Relaxed surfaces of Ba2AgP (Fm-3m)

Miller indices refer to the conventional cell with roughly a = 7.9 Å. A slab's termination, or an adsorbate's site, needn't be the most stable one. Unless it was free, the lattice is the bulk crystal's, which may come from another functional.

A (111) slab (6 Ag, 12 Ba and 6 P atoms), relaxed in r2SCAN+rVV10:
24
Lattice="5.5631 0 0 0 9.6355 0 0 0 29.4267" pbc="T T F"
Ag 0 0.007 7.742
Ba 2.782 8.187 8.964
Ba 0 3.1 9.07
P 0 6.335 10.171
P 2.782 1.69 10.253
Ba 0 9.603 11.285
Ba 2.782 4.853 11.379
Ag 0 3.19 12.402
Ag 2.782 8.057 12.387
Ba 2.782 1.613 13.589
Ba 0 6.417 13.59
P 0 0 14.713
P 2.782 4.818 14.713
Ba 0 3.219 15.837
Ba 2.782 8.022 15.838
Ag 2.782 1.578 17.04
Ag 0 6.445 17.025
Ba 2.782 4.783 18.048
Ba 0 0.032 18.141
P 2.782 7.946 19.173
P 0 3.301 19.256
Ba 0 6.535 20.356
Ba 2.782 1.448 20.463
Ag 0 9.629 21.685

A (111) slab (3 Ag, 6 Ba and 3 P atoms), relaxed in r2SCAN+rVV10 with the first 4 atoms held:
12
Lattice="5.5631 0 0 -2.7815 4.8178 0 0 0 28.2912" pbc="T T F"
Ag 0 3.212 12.442
Ba 2.782 1.606 13.578
P 0 0 14.713
Ba 0 3.212 15.849
Ag 0 0 7.79
Ba 0 3.212 8.867
P 2.782 1.606 10.398
Ba 0 0 11.219
Ag 2.782 1.606 16.962
Ba 0 0 17.997
P 0 3.212 19.443
Ba 2.782 1.606 20.287

A (321) slab (10 Ag, 20 Ba and 10 P atoms), relaxed in r2SCAN+rVV10:
40
Lattice="9.6355 0 0 3.2118 12.0176 0 0 0 25.2619" pbc="T T F"
Ag 7.789 5.064 7.212
Ba 5.901 8.134 7.734
Ba 9.546 1.748 7.896
P 4.429 10.784 8.376
Ag 3.058 6.85 8.831
Ba 5.02 3.932 8.929
Ba 11.099 10.056 8.908
P 6.66 1.108 9.207
Ba 3.48 0.316 9.884
Ba 9.545 6.122 9.94
Ag 8.041 9.159 9.983
P 1.72 3.29 10.07
Ag 3.445 11.989 10.703
P 6.379 6.137 10.79
Ba 4.698 8.951 11.237
Ba 8.173 2.793 11.442
Ag 4.809 2.531 11.988
P 11.069 8.544 12.019
Ba 3.125 5.645 12.097
Ba 9.741 11.591 12.149
Ba 7.924 8.152 13.113
Ba 1.693 2.081 13.165
P 6.596 11.199 13.243
Ag 9.645 5.195 13.274
Ba 6.281 4.932 13.82
Ba 3.332 10.792 14.024
P 8.074 1.588 14.472
Ag 4.585 7.754 14.559
P 3.098 4.435 15.192
Ba 4.908 1.604 15.322
Ag 9.624 10.585 15.279
Ba 10.973 7.41 15.378
P 7.793 6.617 16.055
Ba 9.434 3.794 16.333
Ag 1.76 0.875 16.431
Ba 6.566 9.687 16.354
P 3.6 8.959 16.886
Ba 4.908 5.978 17.366
Ba 11.764 11.609 17.528
Ag 6.664 2.662 18.05

A (331) slab (14 Ag, 28 Ba and 14 P atoms), relaxed in r2SCAN+rVV10:
56
Lattice="11.1262 0 0 2.7815 12.1245 0 0 0 28.4343" pbc="T T F"
Ag 11.124 0.19 7.565
Ba 5.466 10.49 8.452
Ba 11.22 10.487 8.456
P 2.783 8.499 9.042
P 8.345 8.643 8.955
Ba 5.581 6.645 9.162
Ba 11.109 6.631 9.153
Ag 2.789 4.515 9.492
Ag 8.341 4.466 9.497
Ba 11.144 2.405 10.046
Ba 5.55 2.457 10.141
P 8.269 0.617 10.748
P 2.854 0.599 10.762
Ba 2.773 10.92 11.171
Ba 8.351 10.811 11.305
Ag 5.515 9.014 11.455
Ag 11.173 8.993 11.455
Ba 2.787 7 11.925
Ba 8.341 7.028 11.875
P 5.583 5.06 12.248
P 11.107 5.09 12.22
Ba 2.759 3.246 12.804
Ba 8.367 3.231 12.795
Ag 11.132 1.338 13.334
Ag 5.56 1.361 13.307
Ba 5.567 11.52 13.883
Ba 11.125 11.52 13.878
P 2.782 9.619 14.154
P 8.344 9.525 14.28
Ba 5.559 7.623 14.552
Ba 11.128 7.624 14.557
Ag 2.785 5.658 15.127
Ag 8.339 5.682 15.101
Ba 5.585 3.774 15.63
Ba 11.104 3.788 15.639
P 8.364 1.929 16.215
P 2.761 1.959 16.187
Ba 5.558 0.02 16.509
Ba 2.785 12.115 16.559
Ag 5.611 10.13 16.98
Ag 11.079 10.151 16.979
Ba 2.775 8.333 17.13
Ba 8.354 8.224 17.263
P 5.491 6.42 17.672
P 11.202 6.402 17.686
Ba 2.795 4.562 18.294
Ba 8.327 4.615 18.389
Ag 5.556 2.505 18.942
Ag 11.13 2.553 18.937
Ba 2.763 0.375 19.273
Ba 8.362 0.389 19.281
P 8.343 10.645 19.393
P 2.781 10.501 19.479
Ba 5.66 8.654 19.982
Ba 11.032 8.657 19.978
Ag 8.347 6.83 20.869

A (110) slab (6 Ag, 12 Ba and 6 P atoms), relaxed in r2SCAN+rVV10:
24
Lattice="5.5631 0 0 0 7.8674 0 0 0 29.7077" pbc="T T F"
Ag 0 0 7.74
Ba 2.782 2.047 7.914
Ba 2.782 5.82 7.914
P 0 3.934 8.171
P 2.782 0 10.564
Ag 2.782 3.934 10.634
Ba 0 1.932 10.706
Ba 0 5.935 10.706
Ba 2.782 1.961 13.428
Ba 2.782 5.906 13.428
Ag 0 0 13.539
P 0 3.934 13.509
P 2.782 0 16.199
Ag 2.782 3.934 16.168
Ba 0 1.972 16.279
Ba 0 5.895 16.279
Ba 2.782 2.002 19.001
Ba 2.782 5.866 19.001
Ag 0 0 19.073
P 0 3.934 19.144
P 2.782 0 21.537
Ba 0 1.886 21.793
Ba 0 5.981 21.793
Ag 2.782 3.934 21.967

A (211) slab (7 Ag, 14 Ba and 7 P atoms), relaxed in r2SCAN+rVV10:
28
Lattice="5.5631 0 0 0 13.6267 0 0 0 25.4355" pbc="T T F"
Ag 2.782 13.113 7.522
Ba 2.782 9.45 7.778
Ba 2.782 3.144 7.917
P 2.782 6.429 8.3
Ba 0 12.656 9.44
P 0 2.31 9.523
Ba 0 5.805 9.462
Ag 0 9.312 9.545
Ag 2.782 4.68 10.795
P 2.782 11.359 10.994
Ba 2.782 1.228 11.225
Ba 2.782 8.032 11.318
Ba 0 3.448 12.613
Ag 0 0 12.718
P 0 6.813 12.718
Ba 0 10.179 12.822
Ba 2.782 5.595 14.118
Ba 2.782 12.399 14.21
P 2.782 2.268 14.442
Ag 2.782 8.946 14.641
Ag 0 4.315 15.89
P 0 11.317 15.912
Ba 0 0.97 15.996
Ba 0 7.821 15.973
P 2.782 7.197 17.136
Ba 2.782 10.483 17.519
Ba 2.782 4.176 17.658
Ag 2.782 0.514 17.913
